Relaxed structures from a DFT study of MoCl5 adsorbed on Si0.5Ge0.5(100)-(2×1), with one H on each dimer atom

They can include metastable forms and reference structures, such as a clean host or a free molecule. Learned potentials proposed many of the starting structures, and made any amorphous part.

A slab (Cl5Ge28H24MoSi28, net moment 1 μB), relaxed in r2SCAN+rVV10 with the first 32 atoms held:
86
Lattice="11.0667 0 0 0 11.0667 0 0 0 32" pbc="T T F"
H 3.598 0.842 5.015
H 9.121 0.841 5.006
H 4.704 1.916 5.021
H 10.257 1.954 5.036
H 0.807 3.582 5.037
H 6.372 3.599 5.017
H 1.93 4.685 5.029
H 7.483 4.721 5.046
H 9.133 6.326 5.044
H 3.584 6.371 5
H 4.724 7.489 5.036
H 10.237 7.505 5.044
H 0.831 9.102 5.049
H 6.342 9.119 5.042
H 1.928 10.234 5.017
H 7.467 10.225 5.018
Ge 2.767 0 5.959
Ge 8.3 0 5.959
Si 0 2.767 5.959
Ge 5.533 2.767 5.959
Ge 2.767 5.533 5.959
Si 8.3 5.533 5.959
Si 0 8.3 5.959
Si 5.533 8.3 5.959
Si 1.383 1.383 7.343
Ge 6.917 1.383 7.343
Si 4.15 4.15 7.343
Ge 9.683 4.15 7.343
Si 1.383 6.917 7.343
Si 6.917 6.917 7.343
Ge 4.15 9.683 7.343
Ge 9.683 9.683 7.343
Si 2.726 2.806 8.672
Si 0.05 5.511 8.704
Ge 5.533 5.534 8.724
Ge 2.752 8.279 8.746
Si 8.258 8.304 8.684
Si 5.551 11.047 8.717
Ge 11.063 0.046 8.762
Ge 8.332 2.74 8.792
Ge 4.113 1.379 9.984
Ge 9.669 6.908 9.981
Si 1.37 4.122 10.131
Si 6.933 4.163 10.066
Si 1.391 9.704 10.06
Si 9.714 1.397 10.235
Ge 4.162 6.919 10.225
Ge 6.912 9.667 10.166
Ge 5.526 2.773 11.369
Si 8.279 5.559 11.352
Ge 11.046 8.331 11.37
Si 2.76 11.061 11.362
Si 0.05 2.753 11.583
Ge 2.722 5.487 11.614
Si 5.54 8.314 11.637
Ge 8.352 11.045 11.646
Si 1.458 1.281 12.848
Ge 9.674 4.263 12.828
Si 6.993 6.857 12.845
Si 4.082 9.777 12.826
Ge 6.804 1.387 12.933
Ge 1.28 6.981 12.92
Si 9.788 9.605 12.941
Ge 4.207 4.068 12.954
Ge 7.731 3.366 13.981
Si 4.972 0.441 14.142
Si 6.03 5.112 14.106
Ge 8.796 7.783 14.147
Ge 2.28 8.859 14.11
Si 0.53 10.571 14.097
Ge 3.253 2.175 14.176
Si 10.528 6.061 14.158
H 8.235 3.062 15.446
H 5.754 5.467 15.525
H 10.887 5.658 15.543
H 2.692 8.507 15.547
H 0.237 10.937 15.506
H 5.317 11.052 15.513
H 2.83 2.53 15.606
H 8.361 8.145 15.571
Cl 8.38 0.373 16.049
Cl 10.667 2.638 16.322
Mo 8.552 2.378 17.227
Cl 6.243 2.474 17.177
Cl 8.52 4.658 17.586
Cl 9.025 1.587 19.249

A slab (Cl5Ge28H24MoSi28, net moment 1 μB), relaxed in r2SCAN+rVV10 with the first 32 atoms held:
86
Lattice="11.0667 0 0 0 11.0667 0 0 0 32" pbc="T T F"
H 3.598 0.842 5.015
H 9.121 0.841 5.006
H 4.704 1.916 5.021
H 10.257 1.954 5.036
H 0.807 3.582 5.037
H 6.372 3.599 5.017
H 1.93 4.685 5.029
H 7.483 4.721 5.046
H 9.133 6.326 5.044
H 3.584 6.371 5
H 4.724 7.489 5.036
H 10.237 7.505 5.044
H 0.831 9.102 5.049
H 6.342 9.119 5.042
H 1.928 10.234 5.017
H 7.467 10.225 5.018
Ge 2.767 0 5.959
Ge 8.3 0 5.959
Si 0 2.767 5.959
Ge 5.533 2.767 5.959
Ge 2.767 5.533 5.959
Si 8.3 5.533 5.959
Si 0 8.3 5.959
Si 5.533 8.3 5.959
Si 1.383 1.383 7.343
Ge 6.917 1.383 7.343
Si 4.15 4.15 7.343
Ge 9.683 4.15 7.343
Si 1.383 6.917 7.343
Si 6.917 6.917 7.343
Ge 4.15 9.683 7.343
Ge 9.683 9.683 7.343
Si 2.725 2.806 8.679
Si 0.052 5.512 8.706
Ge 5.532 5.533 8.722
Ge 2.754 8.277 8.739
Si 8.26 8.301 8.692
Si 5.551 11.046 8.719
Ge 11.064 0.047 8.761
Ge 8.33 2.741 8.785
Ge 4.12 1.384 9.992
Ge 9.668 6.898 9.99
Si 1.369 4.128 10.14
Si 6.938 4.167 10.06
Si 1.391 9.694 10.05
Si 9.712 1.403 10.226
Ge 4.158 6.919 10.218
Ge 6.908 9.667 10.173
Ge 5.546 2.775 11.371
Si 8.288 5.538 11.363
Ge 11.059 8.318 11.369
Si 2.77 11.041 11.351
Si 0.023 2.775 11.584
Ge 2.718 5.505 11.625
Si 5.537 8.297 11.639
Ge 8.348 11.063 11.638
Si 1.421 1.264 12.798
Si 6.992 6.836 12.835
Si 4.079 9.757 12.838
Ge 6.848 1.445 12.943
Ge 4.251 4.126 12.948
Ge 9.633 4.243 12.878
Si 9.788 9.612 12.908
Ge 1.28 6.988 12.954
Ge 3.309 2.14 13.974
Si 5.027 0.421 14.108
Si 6.088 5.093 14.145
Ge 8.787 7.798 14.11
Ge 2.269 8.874 14.149
Si 0.509 10.581 14.096
Ge 7.782 3.328 14.193
Si 10.507 6.069 14.161
H 2.784 2.449 15.427
H 5.313 0.059 15.523
H 5.748 5.546 15.518
H 8.349 8.177 15.531
H 0.149 10.997 15.478
H 8.191 2.973 15.628
H 10.801 5.713 15.571
H 2.679 8.537 15.588
Cl 2.675 5.156 16.037
Cl 0.373 2.913 16.343
Cl 4.809 3.032 17.136
Mo 2.502 3.151 17.22
Cl 2.511 0.872 17.592
Cl 2.079 3.95 19.248

A slab (Cl5Ge28H24MoSi28, net moment 1 μB), relaxed in r2SCAN+rVV10 with the first 32 atoms held:
86
Lattice="11.0667 0 0 0 11.0667 0 0 0 32" pbc="T T F"
H 3.598 0.842 5.015
H 9.121 0.841 5.006
H 4.704 1.916 5.021
H 10.257 1.954 5.036
H 0.807 3.582 5.037
H 6.372 3.599 5.017
H 1.93 4.685 5.029
H 7.483 4.721 5.046
H 9.133 6.326 5.044
H 3.584 6.371 5
H 4.724 7.489 5.036
H 10.237 7.505 5.044
H 0.831 9.102 5.049
H 6.342 9.119 5.042
H 1.928 10.234 5.017
H 7.467 10.225 5.018
Ge 2.767 0 5.959
Ge 8.3 0 5.959
Si 0 2.767 5.959
Ge 5.533 2.767 5.959
Ge 2.767 5.533 5.959
Si 8.3 5.533 5.959
Si 0 8.3 5.959
Si 5.533 8.3 5.959
Si 1.383 1.383 7.343
Ge 6.917 1.383 7.343
Si 4.15 4.15 7.343
Ge 9.683 4.15 7.343
Si 1.383 6.917 7.343
Si 6.917 6.917 7.343
Ge 4.15 9.683 7.343
Ge 9.683 9.683 7.343
Si 2.724 2.807 8.671
Si 0.052 5.513 8.706
Ge 5.532 5.535 8.723
Ge 2.753 8.278 8.748
Si 8.26 8.302 8.686
Si 5.55 11.044 8.717
Ge 11.063 0.045 8.764
Ge 8.331 2.743 8.791
Ge 4.122 1.391 9.979
Ge 9.66 6.896 9.987
Si 1.374 4.128 10.132
Si 6.93 4.166 10.063
Si 1.395 9.702 10.064
Si 9.714 1.397 10.232
Ge 4.162 6.92 10.228
Ge 6.907 9.659 10.166
Si 2.769 0.004 11.354
Ge 5.529 2.781 11.369
Si 8.271 5.548 11.365
Ge 11.043 8.324 11.369
Si 0.038 2.773 11.576
Ge 2.742 5.478 11.626
Si 5.551 8.295 11.649
Ge 8.331 11.054 11.635
Si 1.461 1.307 12.822
Ge 9.634 4.24 12.839
Si 4.121 9.8 12.822
Ge 6.821 1.432 12.923
Si 6.989 6.831 12.875
Ge 1.261 6.937 12.929
Si 9.761 9.602 12.919
Ge 4.234 4.074 12.974
Ge 2.214 8.918 13.952
Si 4.995 0.473 14.139
Ge 7.793 3.304 14.144
Si 6.086 5.051 14.14
Si 0.473 10.629 14.063
Ge 3.252 2.183 14.17
Si 10.502 6.035 14.166
Ge 8.794 7.781 14.152
H 2.666 8.633 15.435
H 5.37 0.068 15.518
H 5.791 5.406 15.55
H 10.829 5.592 15.545
H 0.197 10.984 15.483
H 2.816 2.523 15.599
H 8.216 2.949 15.578
H 8.374 8.162 15.576
Cl 2.846 5.906 16.005
Cl 5.15 8.168 16.218
Mo 3.063 7.906 17.192
Cl 0.757 8.016 17.217
Cl 3.061 10.18 17.6
Cl 3.597 7.086 19.186

A slab (Cl5Ge28H24MoSi28, net moment 1 μB), relaxed in r2SCAN+rVV10 with the first 32 atoms held:
86
Lattice="11.0667 0 0 0 11.0667 0 0 0 32" pbc="T T F"
H 3.598 0.842 5.015
H 9.121 0.841 5.006
H 4.704 1.916 5.021
H 10.257 1.954 5.036
H 0.807 3.582 5.037
H 6.372 3.599 5.017
H 1.93 4.685 5.029
H 7.483 4.721 5.046
H 9.133 6.326 5.044
H 3.584 6.371 5
H 4.724 7.489 5.036
H 10.237 7.505 5.044
H 0.831 9.102 5.049
H 6.342 9.119 5.042
H 1.928 10.234 5.017
H 7.467 10.225 5.018
Ge 2.767 0 5.959
Ge 8.3 0 5.959
Si 0 2.767 5.959
Ge 5.533 2.767 5.959
Ge 2.767 5.533 5.959
Si 8.3 5.533 5.959
Si 0 8.3 5.959
Si 5.533 8.3 5.959
Si 1.383 1.383 7.343
Ge 6.917 1.383 7.343
Si 4.15 4.15 7.343
Ge 9.683 4.15 7.343
Si 1.383 6.917 7.343
Si 6.917 6.917 7.343
Ge 4.15 9.683 7.343
Ge 9.683 9.683 7.343
Si 2.724 2.804 8.675
Si 0.049 5.512 8.709
Ge 5.534 5.535 8.723
Si 8.26 8.304 8.691
Si 5.553 11.047 8.721
Ge 11.063 0.046 8.766
Ge 8.332 2.739 8.796
Ge 2.751 8.28 8.75
Ge 4.119 1.385 9.985
Ge 9.666 6.903 9.99
Si 1.359 4.117 10.133
Si 6.931 4.164 10.066
Si 1.391 9.701 10.066
Si 9.709 1.391 10.24
Ge 4.167 6.923 10.223
Ge 6.923 9.679 10.173
Ge 5.537 2.771 11.371
Si 8.283 5.544 11.364
Ge 11.037 8.334 11.378
Si 2.771 11.059 11.361
Si 0.029 2.755 11.603
Ge 2.721 5.484 11.609
Si 5.554 8.318 11.642
Ge 8.345 11.062 11.686
Si 1.459 1.277 12.835
Si 6.999 6.853 12.841
Si 4.099 9.782 12.829
Ge 4.214 4.075 12.938
Ge 9.621 4.231 12.864
Ge 1.282 6.974 12.912
Ge 6.82 1.45 12.97
Si 9.789 9.606 12.973
Si 4.978 0.463 14.145
Si 6.035 5.112 14.1
Ge 2.299 8.848 14.106
Si 0.56 10.558 14.094
Ge 3.247 2.184 14.16
Ge 7.737 3.37 14.184
Si 10.528 6.038 14.151
Ge 8.803 7.765 14.162
H 5.3 0.039 15.534
Cl 8.448 0.139 15.522
H 5.675 5.533 15.485
H 10.894 5.631 15.538
H 2.707 8.491 15.543
H 0.334 10.93 15.509
H 2.813 2.546 15.586
H 8.108 3.112 15.641
H 8.361 8.091 15.589
Cl 10.568 2.251 16.835
Mo 9.191 0.704 17.743
Cl 9.893 9.649 17.973
Cl 7.084 1.337 18.191
Cl 9.899 1.258 19.859

A slab (Ge28H24Si28), relaxed in r2SCAN+rVV10 with the first 32 atoms held:
80
Lattice="11.0667 0 0 0 11.0667 0 0 0 28" pbc="T T F"
H 3.598 0.842 5.015
H 9.121 0.841 5.006
H 4.704 1.916 5.021
H 10.257 1.954 5.036
H 0.807 3.582 5.037
H 6.372 3.599 5.017
H 1.93 4.685 5.029
H 7.483 4.721 5.046
H 9.133 6.326 5.044
H 3.584 6.371 5
H 4.724 7.489 5.036
H 10.237 7.505 5.044
H 0.831 9.102 5.049
H 6.342 9.119 5.042
H 1.928 10.234 5.017
H 7.467 10.225 5.018
Ge 2.767 0 5.959
Ge 8.3 0 5.959
Si 0 2.767 5.959
Ge 5.533 2.767 5.959
Ge 2.767 5.533 5.959
Si 8.3 5.533 5.959
Si 0 8.3 5.959
Si 5.533 8.3 5.959
Si 1.383 1.383 7.343
Ge 6.917 1.383 7.343
Si 4.15 4.15 7.343
Ge 9.683 4.15 7.343
Si 1.383 6.917 7.343
Si 6.917 6.917 7.343
Ge 4.15 9.683 7.343
Ge 9.683 9.683 7.343
Si 2.721 2.808 8.675
Si 0.049 5.511 8.701
Ge 5.539 5.53 8.718
Ge 2.746 8.284 8.734
Si 8.256 8.304 8.688
Si 5.551 11.046 8.713
Ge 11.061 0.049 8.764
Ge 8.335 2.739 8.799
Ge 4.118 1.382 9.978
Ge 9.679 6.916 9.98
Si 1.356 4.122 10.136
Si 6.937 4.173 10.076
Si 1.391 9.7 10.055
Ge 4.144 6.906 10.197
Ge 6.913 9.673 10.171
Si 9.708 1.387 10.251
Si 2.761 11.063 11.349
Ge 5.541 2.761 11.362
Si 8.316 5.559 11.365
Ge 11.057 8.324 11.37
Si 0.024 2.771 11.596
Ge 2.719 5.488 11.606
Si 5.491 8.324 11.601
Ge 8.355 11.027 11.673
Si 1.447 1.282 12.821
Si 6.853 6.756 12.754
Si 4.066 9.782 12.835
Ge 6.832 1.427 12.936
Ge 4.191 4.039 12.925
Ge 9.633 4.271 12.886
Ge 1.284 6.976 12.922
Si 9.771 9.534 12.951
H 7.523 7.603 13.932
Si 4.994 0.451 14.111
Ge 3.242 2.156 14.148
Si 6.011 5.025 14.104
Ge 2.263 8.869 14.114
Si 0.502 10.578 14.052
Ge 7.768 3.322 14.161
Si 10.534 6.088 14.179
Ge 9.013 8.009 14.732
H 5.342 0.028 15.499
H 5.683 5.522 15.472
H 11.019 5.547 15.488
H 0.177 10.988 15.452
H 2.831 2.516 15.582
H 8.157 2.995 15.612
H 2.679 8.526 15.553
